Relaxed structures: I4/mmm SnF4(001) on Pbam PbZrO3(100)

6 cells of SnF4(001) on 1 of PbZrO3(100), with [100] along [001]; the film is strained by +0.8% and −3.2% in the plane and +0.6% along its normal. The learned potential PET-MAD placed the film on the substrate, for up to three pairs of terminations. DFT then relaxed up to 6 Å on each side of the interface, with the rest of the substrate held and the rest of the film rigid, and the same atoms of each slab alone.

The interface (120 F, 84 O, 28 Pb, 30 Sn and 28 Zr atoms), relaxed in r2SCAN+rVV10:
290
Lattice="8.193 0 0 0 11.8044 0 0 0 56" pbc="T T F"
O 0.012 1.425 7.089
O 4.096 1.377 7.153
Zr 2.069 1.296 7.704
Zr 6.126 1.264 7.692
Pb 8.155 4.048 7.847
Pb 4.178 4.566 7.908
Pb 8.129 7.485 8.553
O 6.296 2.93 8.671
O 1.898 2.95 8.716
O 2.515 5.718 8.89
O 5.843 5.673 8.869
O 2.061 11.709 8.98
O 6.102 11.785 9.067
O 6.601 8.797 9.173
O 1.728 8.575 9.398
Pb 3.655 7.378 10.04
O 0.02 4.567 10.067
O 4.118 3.993 10.287
Zr 2.071 4.438 10.513
Zr 6.132 4.52 10.541
Zr 6.157 10.19 10.453
Zr 1.995 10.26 10.474
O 4.073 9.98 10.627
Pb 4.146 1.39 10.83
Pb 8.167 1.464 10.788
O 8.188 10.736 10.899
O 6.383 2.796 11.734
O 1.809 2.853 11.785
O 2.296 5.982 11.827
O 2.432 0.032 11.943
O 5.747 0.02 11.959
O 5.976 5.851 12
O 1.865 9.049 12.235
O 6.354 9.026 12.201
O 0 1.11 13.126
Pb 4.096 10.354 13.139
Pb 0 10.284 13.182
O 4.096 1.858 13.269
Zr 2.051 7.371 13.371
Zr 6.142 7.371 13.371
Zr 2.051 1.469 13.471
Zr 6.142 1.469 13.471
O 4.096 7.76 13.572
Pb 0 4.382 13.659
Pb 4.096 4.452 13.702
O 0 7.013 13.715
O 1.786 3.086 14.709
O 6.407 3.086 14.709
O 2.232 0 14.891
O 5.961 0 14.891
O 2.439 5.902 14.891
O 5.754 5.902 14.891
O 1.786 8.718 15.072
O 6.407 8.718 15.072
O 0 4.792 16.067
Pb 0 7.422 16.122
Pb 4.096 7.352 16.079
O 4.096 4.045 16.209
Zr 2.051 10.335 16.311
Zr 6.142 10.335 16.311
Zr 2.051 4.433 16.411
Zr 6.142 4.433 16.411
O 4.096 9.947 16.512
Pb 0 1.52 16.6
Pb 4.096 1.45 16.642
O 0 10.694 16.655
O 1.786 2.816 17.649
O 6.407 2.816 17.649
O 2.439 0 17.831
O 5.754 0 17.831
O 2.232 5.902 17.831
O 5.961 5.902 17.831
O 1.786 8.989 18.013
O 6.407 8.989 18.013
O 0 1.11 19.007
Pb 4.096 10.354 19.02
O 4.096 1.858 19.149
Pb 0 10.284 19.062
Zr 2.051 7.371 19.251
Zr 6.142 7.371 19.251
Zr 2.051 1.469 19.351
Zr 6.142 1.469 19.351
Pb 0 4.382 19.54
O 4.096 7.76 19.453
Pb 4.096 4.452 19.583
O 0 7.013 19.595
O 1.786 3.086 20.59
O 6.407 3.086 20.59
O 2.232 0 20.771
O 5.961 0 20.771
O 2.439 5.902 20.771
O 5.754 5.902 20.771
O 1.786 8.718 20.953
O 6.407 8.718 20.953
O 0 4.792 21.947
Pb 0 7.422 22.003
Pb 4.096 7.352 21.96
O 4.096 4.045 22.09
Zr 2.051 10.335 22.191
Zr 6.142 10.335 22.191
Zr 2.051 4.433 22.291
Zr 6.142 4.433 22.291
Pb 8.188 1.524 22.437
O 4.096 9.947 22.393
O -0.001 10.708 22.507
Pb 4.104 1.498 22.578
O 1.865 2.736 23.418
O 6.34 2.752 23.443
O 5.915 5.958 23.66
O 2.452 11.756 23.728
O 5.754 11.765 23.714
O 2.317 5.884 23.755
O 1.752 8.972 23.871
O 6.403 9.001 23.908
O 0.008 1.069 24.747
Pb 4.128 10.422 24.824
Pb 8.174 10.399 24.879
O 4.098 1.814 25.036
Zr 6.141 7.322 25.12
Zr 2.023 7.367 25.122
Zr 2.013 1.577 25.225
Zr 6.189 1.605 25.242
O 4.082 7.923 25.332
Pb 3.902 4.519 25.624
O 8.181 7.122 25.595
O 1.738 3.2 26.323
O 6.645 3.067 26.43
O 6.122 11.761 26.54
O 2.055 0.01 26.588
O 5.554 6.021 26.613
O 2.556 6.068 26.671
O 1.861 8.814 26.896
O 6.306 8.784 26.926
Pb 0.033 4.412 27.028
Pb 4.109 7.31 27.737
Pb 0 7.82 27.879
Zr 2.069 10.489 27.962
Zr 6.114 10.482 27.958
O 4.092 10.335 28.349
O 8.188 10.255 28.462
F 2.012 4.784 29.527
F 6.213 4.814 29.529
F 2.039 0.304 29.674
F 6.155 0.303 29.665
F 2.086 8.797 29.818
F 6.106 8.788 29.822
F 2.109 2.634 31.105
F 6.104 2.637 31.092
F 4.11 4.636 31.331
F 4.101 0.71 31.438
F 0.005 0.784 31.437
F 0.014 4.555 31.388
Sn 2.063 4.617 31.42
Sn 6.159 4.619 31.418
F 2.038 6.62 31.421
F 6.175 6.621 31.446
Sn 2.053 0.704 31.576
Sn 6.149 0.706 31.567
F 0.005 8.532 31.561
F 4.101 8.533 31.608
Sn 2.053 8.57 31.734
Sn 6.147 8.573 31.738
F 2.041 10.542 31.803
F 6.181 10.544 31.798
F 6.143 4.542 33.309
F 2.077 4.556 33.312
F 2.056 0.843 33.469
F 6.153 0.848 33.46
F 0.016 2.675 33.491
F 4.107 2.67 33.489
F 0.011 6.566 33.491
F 4.109 6.57 33.491
F 0.013 10.537 33.497
F 4.111 10.536 33.496
F 2.051 8.489 33.624
F 6.162 8.495 33.629
F 0.012 0.69 35.398
F 4.108 0.69 35.398
Sn 0.012 2.658 35.399
F 2.06 2.656 35.4
Sn 4.109 2.658 35.399
F 6.157 2.656 35.4
F 0.012 4.625 35.398
F 4.108 4.625 35.398
Sn 0.012 6.592 35.399
F 2.06 6.591 35.4
Sn 4.109 6.592 35.399
F 6.157 6.591 35.4
F 0.012 8.56 35.398
F 4.108 8.56 35.398
Sn 0.012 10.527 35.399
F 2.06 10.526 35.4
Sn 4.109 10.527 35.399
F 6.157 10.526 35.4
F 2.06 0.69 37.32
F 6.156 0.69 37.32
F 0.011 2.656 37.303
F 4.108 2.656 37.303
F 2.06 4.624 37.32
F 6.156 4.624 37.32
F 0.011 6.591 37.303
F 4.108 6.591 37.303
F 2.06 8.559 37.32
F 6.156 8.559 37.32
F 0.011 10.526 37.303
F 4.108 10.526 37.303
F 0.012 0.689 39.225
Sn 2.06 0.69 39.225
F 4.109 0.689 39.225
Sn 6.157 0.69 39.225
F 2.06 2.657 39.224
F 6.156 2.657 39.224
F 0.012 4.624 39.225
Sn 2.06 4.625 39.225
F 4.109 4.624 39.225
Sn 6.157 4.625 39.225
F 2.06 6.592 39.224
F 6.156 6.592 39.224
F 0.012 8.559 39.225
Sn 2.06 8.56 39.225
F 4.109 8.559 39.225
Sn 6.157 8.56 39.225
F 2.06 10.527 39.224
F 6.156 10.527 39.224
F 2.059 0.689 41.129
F 6.156 0.689 41.129
F 0.012 2.657 41.146
F 4.108 2.657 41.146
F 2.059 4.624 41.129
F 6.156 4.624 41.129
F 0.012 6.592 41.146
F 4.108 6.592 41.146
F 2.059 8.558 41.129
F 6.156 8.558 41.129
F 0.012 10.527 41.146
F 4.108 10.527 41.146
F 0.012 0.69 43.049
F 4.108 0.69 43.049
F 0.012 4.625 43.049
F 4.108 4.625 43.049
F 0.012 8.56 43.049
F 4.108 8.56 43.049
Sn 0.012 2.658 43.05
F 2.06 2.656 43.05
Sn 4.109 2.658 43.05
F 6.157 2.656 43.05
Sn 0.012 6.592 43.05
F 2.06 6.591 43.05
Sn 4.109 6.592 43.05
F 6.157 6.591 43.05
Sn 0.012 10.527 43.05
F 2.06 10.526 43.05
Sn 4.109 10.527 43.05
F 6.157 10.526 43.05
F 0.011 2.658 44.944
F 4.107 2.658 44.944
F 0.011 6.593 44.944
F 4.107 6.593 44.944
F 0.011 10.528 44.944
F 4.107 10.528 44.944
F 2.055 0.693 45.077
F 6.152 0.693 45.077
F 2.055 4.628 45.077
F 6.152 4.628 45.077
F 2.055 8.563 45.077
F 6.152 8.563 45.077
F 0.006 0.685 46.997
Sn 2.055 0.688 46.97
F 4.103 0.685 46.997
Sn 6.151 0.688 46.97
F 2.063 2.656 46.974
F 6.159 2.656 46.974
F 0.006 4.62 46.997
Sn 2.055 4.623 46.97
F 4.103 4.62 46.997
Sn 6.151 4.623 46.97
F 2.063 6.591 46.974
F 6.159 6.591 46.974
F 0.006 8.555 46.997
Sn 2.055 8.557 46.97
F 4.103 8.555 46.997
Sn 6.151 8.557 46.97
F 2.063 10.526 46.974
F 6.159 10.526 46.974
F 2.046 0.693 48.85
F 6.142 0.693 48.85
F 2.046 4.627 48.85
F 6.142 4.627 48.85
F 2.046 8.562 48.85
F 6.142 8.562 48.85

The strained slab of I4/mmm SnF4(001) alone (120 F and 30 Sn atoms), relaxed in r2SCAN+rVV10:
150
Lattice="8.193 0 0 0 11.8044 0 0 0 33.6" pbc="T T F"
F 2.067 4.628 7.245
F 6.17 4.622 7.242
F 2.147 0.622 7.309
F 6.089 0.626 7.311
F 1.994 8.628 7.31
F 6.246 8.63 7.306
F 0.022 0.575 9.104
F 1.789 2.663 9.083
F 6.449 2.662 9.084
F 4.12 4.392 9.085
Sn 2.071 4.627 9.118
Sn 6.167 4.626 9.114
F 0.024 4.856 9.078
F 2.357 6.591 9.082
F 5.885 6.591 9.072
F 4.119 8.684 9.108
Sn 2.067 0.7 9.178
Sn 6.169 0.7 9.18
F 4.119 0.818 9.177
F 0.023 8.431 9.168
Sn 2.075 8.553 9.179
Sn 6.165 8.553 9.175
F 2.068 10.528 9.268
F 6.17 10.528 9.267
F 2.076 4.628 11.008
F 6.169 4.622 11.004
F 2.066 0.747 11.069
F 6.172 0.748 11.072
F 0.024 2.681 11.142
F 4.126 2.678 11.139
F 0.028 6.583 11.139
F 4.119 6.579 11.142
F 2.081 8.502 11.071
F 6.161 8.505 11.067
F 0.026 10.513 11.14
F 4.121 10.548 11.14
F 0.024 0.694 13.029
F 4.12 0.694 13.029
Sn 0.024 2.661 13.03
F 2.073 2.66 13.03
Sn 4.121 2.661 13.03
F 6.169 2.66 13.03
F 0.024 4.628 13.029
F 4.12 4.628 13.029
Sn 0.024 6.596 13.03
F 2.073 6.595 13.03
Sn 4.121 6.596 13.03
F 6.169 6.595 13.03
F 0.024 8.563 13.029
F 4.12 8.563 13.029
Sn 0.024 10.531 13.03
F 2.073 10.53 13.03
Sn 4.121 10.531 13.03
F 6.169 10.53 13.03
F 0.024 2.66 14.934
F 4.12 2.66 14.934
F 0.024 6.595 14.934
F 4.12 6.595 14.934
F 0.024 10.529 14.934
F 4.12 10.529 14.934
F 2.072 0.693 14.951
F 6.169 0.693 14.951
F 2.072 4.628 14.951
F 6.169 4.628 14.951
F 2.072 8.563 14.951
F 6.169 8.563 14.951
F 0.024 0.693 16.856
Sn 2.073 0.694 16.855
F 4.121 0.693 16.856
Sn 6.169 0.694 16.855
F 2.072 2.661 16.855
F 6.169 2.661 16.855
F 0.024 4.628 16.856
Sn 2.073 4.628 16.855
F 4.121 4.628 16.856
Sn 6.169 4.628 16.855
F 2.072 6.596 16.855
F 6.169 6.596 16.855
F 0.024 8.562 16.856
Sn 2.073 8.563 16.855
F 4.121 8.562 16.856
Sn 6.169 8.563 16.855
F 2.072 10.531 16.855
F 6.169 10.531 16.855
F 2.072 0.692 18.759
F 6.168 0.692 18.759
F 0.024 2.661 18.776
F 4.12 2.661 18.776
F 2.072 4.627 18.759
F 6.168 4.627 18.759
F 0.024 6.595 18.776
F 4.12 6.595 18.776
F 2.072 8.562 18.759
F 6.168 8.562 18.759
F 0.024 10.53 18.776
F 4.12 10.53 18.776
F 0.024 0.694 20.68
F 4.12 0.694 20.68
Sn 0.024 2.661 20.681
F 2.073 2.66 20.681
Sn 4.121 2.661 20.681
F 6.169 2.66 20.681
F 0.024 4.628 20.68
F 4.12 4.628 20.68
Sn 0.024 6.596 20.681
F 2.073 6.595 20.681
Sn 4.121 6.596 20.681
F 6.169 6.595 20.681
F 0.024 8.563 20.68
F 4.12 8.563 20.68
Sn 0.024 10.531 20.681
F 2.073 10.53 20.681
Sn 4.121 10.531 20.681
F 6.169 10.53 20.681
F 0.023 2.662 22.575
F 4.12 2.662 22.575
F 0.023 6.596 22.575
F 4.12 6.596 22.575
F 0.023 10.531 22.575
F 4.12 10.531 22.575
F 2.068 0.697 22.708
F 6.164 0.697 22.708
F 2.068 4.631 22.708
F 6.164 4.631 22.708
F 2.068 8.566 22.708
F 6.164 8.566 22.708
F 0.019 0.689 24.628
Sn 2.067 0.692 24.601
F 4.115 0.689 24.628
Sn 6.164 0.692 24.601
F 2.075 2.66 24.604
F 6.171 2.66 24.604
F 0.019 4.624 24.628
Sn 2.067 4.626 24.601
F 4.115 4.624 24.628
Sn 6.164 4.626 24.601
F 2.075 6.595 24.604
F 6.171 6.595 24.604
F 0.019 8.559 24.628
Sn 2.067 8.561 24.601
F 4.115 8.559 24.628
Sn 6.164 8.561 24.601
F 2.075 10.529 24.604
F 6.171 10.529 24.604
F 2.058 0.696 26.48
F 6.155 0.696 26.48
F 2.058 4.631 26.48
F 6.155 4.631 26.48
F 2.058 8.566 26.48
F 6.155 8.566 26.48

The interface (120 F, 84 O, 28 Pb, 30 Sn and 28 Zr atoms), relaxed in r2SCAN+rVV10:
290
Lattice="8.193 0 0 0 11.8044 0 0 0 56" pbc="T T F"
O 0.007 1.377 7.133
O 4.104 1.502 7.188
Zr 2.041 1.475 7.726
Zr 6.163 1.473 7.726
Pb 8.182 10.057 7.81
Pb 4.089 4.586 8
O 2.058 3.02 8.837
O 6.141 3.011 8.846
O 6.246 11.742 8.922
O 1.964 11.758 8.938
O 2.587 5.87 9.129
O 5.597 5.867 9.129
O 1.409 8.964 9.112
O 6.775 8.955 9.113
Pb 8.192 7.52 10.212
Pb 4.096 7.162 10.276
O 4.095 3.99 10.476
Zr 1.996 4.463 10.514
Zr 6.194 4.461 10.513
O 8.192 4.584 10.471
Zr 2.071 10.354 10.486
Zr 6.12 10.352 10.488
O 4.096 9.983 10.606
Pb 8.191 1.55 10.754
Pb 4.093 1.709 10.824
O 0 10.818 10.898
O 1.896 2.721 11.743
O 6.296 2.724 11.747
O 2.292 5.879 11.998
O 5.897 5.881 11.997
O 1.703 8.872 12.014
O 6.491 8.872 12.013
O 2.407 11.7 12.06
O 5.786 11.702 12.055
O 0 1.11 13.134
Pb 4.096 10.354 13.147
Pb 0 10.284 13.19
O 4.096 1.858 13.277
Zr 2.051 7.371 13.379
Zr 6.142 7.371 13.379
Zr 2.051 1.469 13.479
Zr 6.142 1.469 13.479
O 4.096 7.76 13.58
Pb 0 4.382 13.667
Pb 4.096 4.452 13.71
O 0 7.013 13.723
O 1.786 3.086 14.717
O 6.407 3.086 14.717
O 2.232 0 14.899
O 5.961 0 14.899
O 2.439 5.902 14.899
O 5.754 5.902 14.899
O 1.786 8.718 15.08
O 6.407 8.718 15.08
O 0 4.792 16.075
Pb 0 7.422 16.13
Pb 4.096 7.352 16.087
O 4.096 4.045 16.217
Zr 2.051 10.335 16.319
Zr 6.142 10.335 16.319
Zr 2.051 4.433 16.419
Zr 6.142 4.433 16.419
O 4.096 9.947 16.52
Pb 0 1.52 16.608
Pb 4.096 1.45 16.65
O 0 10.694 16.663
O 1.786 2.816 17.657
O 6.407 2.816 17.657
O 2.439 0 17.839
O 5.754 0 17.839
O 2.232 5.902 17.839
O 5.961 5.902 17.839
O 1.786 8.989 18.021
O 6.407 8.989 18.021
O 0 1.11 19.015
Pb 4.096 10.354 19.028
Pb 0 10.284 19.07
O 4.096 1.858 19.157
Zr 2.051 7.371 19.259
Zr 6.142 7.371 19.259
Zr 2.051 1.469 19.359
Zr 6.142 1.469 19.359
Pb 0 4.382 19.548
O 4.096 7.76 19.461
Pb 4.096 4.452 19.591
O 0 7.013 19.603
O 1.786 3.086 20.598
O 6.407 3.086 20.598
O 2.232 0 20.779
O 5.961 0 20.779
O 2.439 5.902 20.779
O 5.754 5.902 20.779
O 1.786 8.718 20.961
O 6.407 8.718 20.961
O 0 4.792 21.955
Pb 0 7.422 22.011
Pb 4.096 7.352 21.968
O 4.096 4.045 22.098
Zr 2.051 10.335 22.199
Zr 6.142 10.335 22.199
Zr 2.051 4.433 22.299
Zr 6.142 4.433 22.299
Pb 4.096 1.34 22.445
O 4.096 9.947 22.401
O 0 10.65 22.525
Pb 0 1.445 22.557
O 2.385 0.149 23.573
O 5.807 0.149 23.573
O 1.631 2.96 23.706
O 6.562 2.96 23.705
O 2.226 5.93 23.677
O 5.968 5.929 23.677
O 1.857 9.155 23.974
O 6.338 9.155 23.973
O 0 0.923 24.839
O 4.097 7.772 24.786
Pb 4.096 10.041 24.908
Pb 0 10.258 24.957
O 4.097 1.852 25.069
Zr 2.105 1.427 25.218
Zr 6.088 1.427 25.218
Zr 2.021 7.367 25.16
Zr 6.173 7.368 25.16
Pb 0 4.23 25.325
O 0.001 7.355 25.276
Pb 4.097 4.677 25.374
O 1.412 2.836 26.537
O 6.779 2.838 26.536
O 2.664 5.998 26.532
O 5.53 5.998 26.532
O 2.031 11.783 26.682
O 6.167 11.786 26.685
O 2.368 8.775 26.799
O 5.829 8.777 26.798
Pb 4.097 7.192 27.828
Pb 8.19 1.835 27.878
Zr 2.091 10.31 27.982
Zr 6.107 10.31 27.982
O 0.003 10.344 28.342
O 4.099 10.317 28.572
F 1.991 4.231 29.513
F 6.236 4.222 29.513
F 2.046 0.201 29.732
F 6.156 0.201 29.734
F 1.951 8.574 29.703
F 6.252 8.573 29.702
F 2.253 6.323 31.184
F 5.963 6.321 31.179
F 4.111 4.195 31.308
F 1.886 2.347 31.368
F 6.33 2.345 31.374
Sn 2.061 4.339 31.399
Sn 6.161 4.338 31.399
F 0.014 4.508 31.391
F 0.008 0.348 31.535
F 4.104 0.511 31.514
F 0.008 8.121 31.519
F 4.105 8.308 31.453
Sn 2.058 0.397 31.647
Sn 6.15 0.396 31.649
Sn 2.055 8.258 31.599
Sn 6.152 8.256 31.597
F 2.071 10.232 31.743
F 6.152 10.231 31.744
F 2.086 4.379 33.29
F 6.136 4.383 33.29
F 2.068 0.476 33.538
F 6.149 0.474 33.54
F 0.013 2.391 33.474
F 4.111 2.386 33.472
F 0.015 6.281 33.474
F 4.11 6.288 33.47
F 2.069 8.146 33.489
F 6.147 8.144 33.487
F 0.015 10.21 33.477
F 4.112 10.241 33.476
F 0.014 0.397 35.378
F 4.11 0.397 35.378
Sn 0.014 2.365 35.379
F 2.062 2.364 35.379
Sn 4.111 2.365 35.379
F 6.159 2.364 35.379
F 0.014 4.332 35.378
F 4.11 4.332 35.378
Sn 0.014 6.3 35.379
F 2.062 6.298 35.379
Sn 4.111 6.3 35.379
F 6.159 6.298 35.379
F 0.014 8.267 35.378
F 4.11 8.267 35.378
Sn 0.014 10.234 35.379
F 2.062 10.233 35.379
Sn 4.111 10.234 35.379
F 6.159 10.233 35.379
F 2.062 0.397 37.3
F 6.158 0.397 37.3
F 0.013 2.363 37.283
F 4.11 2.363 37.283
F 2.062 4.332 37.3
F 6.158 4.332 37.3
F 0.013 6.298 37.283
F 4.11 6.298 37.283
F 2.062 8.266 37.3
F 6.158 8.266 37.3
F 0.013 10.233 37.283
F 4.11 10.233 37.283
F 0.014 0.396 39.205
Sn 2.062 0.397 39.204
F 4.111 0.396 39.205
Sn 6.159 0.397 39.204
F 2.062 2.365 39.204
F 6.158 2.365 39.204
F 0.014 4.331 39.205
Sn 2.062 4.332 39.204
F 4.111 4.331 39.205
Sn 6.159 4.332 39.204
F 2.062 6.299 39.204
F 6.158 6.299 39.204
F 0.014 8.266 39.205
Sn 2.062 8.267 39.204
F 4.111 8.266 39.205
Sn 6.159 8.267 39.204
F 2.062 10.234 39.204
F 6.158 10.234 39.204
F 2.061 0.396 41.108
F 6.158 0.396 41.108
F 0.014 2.364 41.125
F 4.11 2.364 41.125
F 2.061 4.331 41.108
F 6.158 4.331 41.108
F 0.014 6.299 41.125
F 4.11 6.299 41.125
F 2.061 8.266 41.108
F 6.158 8.266 41.108
F 0.014 10.234 41.125
F 4.11 10.234 41.125
F 0.014 0.397 43.029
F 4.11 0.397 43.029
Sn 0.014 2.365 43.03
F 2.062 2.364 43.03
Sn 4.111 2.365 43.03
F 6.159 2.364 43.03
F 0.014 4.332 43.029
F 4.11 4.332 43.029
Sn 0.014 6.3 43.03
F 2.062 6.298 43.03
Sn 4.111 6.3 43.03
F 6.159 6.298 43.03
F 0.014 8.267 43.029
F 4.11 8.267 43.029
Sn 0.014 10.234 43.03
F 2.062 10.233 43.03
Sn 4.111 10.234 43.03
F 6.159 10.233 43.03
F 0.013 2.365 44.924
F 4.109 2.365 44.924
F 0.013 6.3 44.924
F 4.109 6.3 44.924
F 0.013 10.235 44.924
F 4.109 10.235 44.924
F 2.058 0.4 45.057
F 6.154 0.4 45.057
F 2.058 4.335 45.057
F 6.154 4.335 45.057
F 2.058 8.27 45.057
F 6.154 8.27 45.057
Sn 2.057 0.395 46.95
Sn 6.153 0.395 46.95
Sn 2.057 4.33 46.95
Sn 6.153 4.33 46.95
Sn 2.057 8.265 46.95
Sn 6.153 8.265 46.95
F 0.009 0.393 46.976
F 4.105 0.393 46.976
F 2.065 2.363 46.953
F 6.161 2.363 46.953
F 0.009 4.327 46.976
F 4.105 4.327 46.976
F 2.065 6.298 46.953
F 6.161 6.298 46.953
F 0.009 8.262 46.976
F 4.105 8.262 46.976
F 2.065 10.233 46.953
F 6.161 10.233 46.953
F 2.048 0.4 48.829
F 6.144 0.4 48.829
F 2.048 4.335 48.829
F 6.144 4.335 48.829
F 2.048 8.269 48.829
F 6.144 8.269 48.829
